Computed properties of MgCu2ZrC2 (P4/mmm)

The formula and the starting structure were drawn at random, so another structure may well be more stable.

Method
Structure relaxed by PBE in the program VASP. Relaxed separately: the machine-learned potential MACE-MPA-0.

Computing times, on virtual CPUs of a shared server
Method | k-points | One run
PBE (VASP) | 7×7×9 | 58 s on 1 CPU
SCAN (VASP) | 7×7×9 | 2.3 min on 4 CPUs
MACE-MPA-0 | n/a | under 1 s on 1 CPU
One run is the wall time to compute the 6-atom cell from scratch, at fixed geometry with those k-points, plus any analysis of its bands, orbitals and charges, which differs between methods.

The density of states is a broadened average over interpolated bands, and can be 20% or more from the value at the Fermi level itself. The formation energy's elemental references include diamond-cubic C.

Properties
Formation energy (eV/atom): PBE gives 0.093, MACE-MPA-0 gives 0.065
Bulk modulus (GPa): PBE gives 138, MACE-MPA-0 gives 129
Density of states within 0.4 eV of E_F (states/eV per atom): PBE gives 0.48
Shear modulus (GPa): PBE gives 67, MACE-MPA-0 gives 64

Stability
At 0 K, PBE finds no imaginary vibration at the zone centre. In PBE it is unstable against its elements.

Structure
{"space_group": "P4/mmm (No. 123)", "abc_angstrom": [4.634, 4.634, 3.778], "angles": [90, 90, 90], "sites": [["C", "2e", 0, 0.5, 0.5], ["Mg", "1d", 0.5, 0.5, 0.5], ["Cu", "2f", 0, 0.5, 0], ["Zr", "1b", 0, 0, 0.5]]}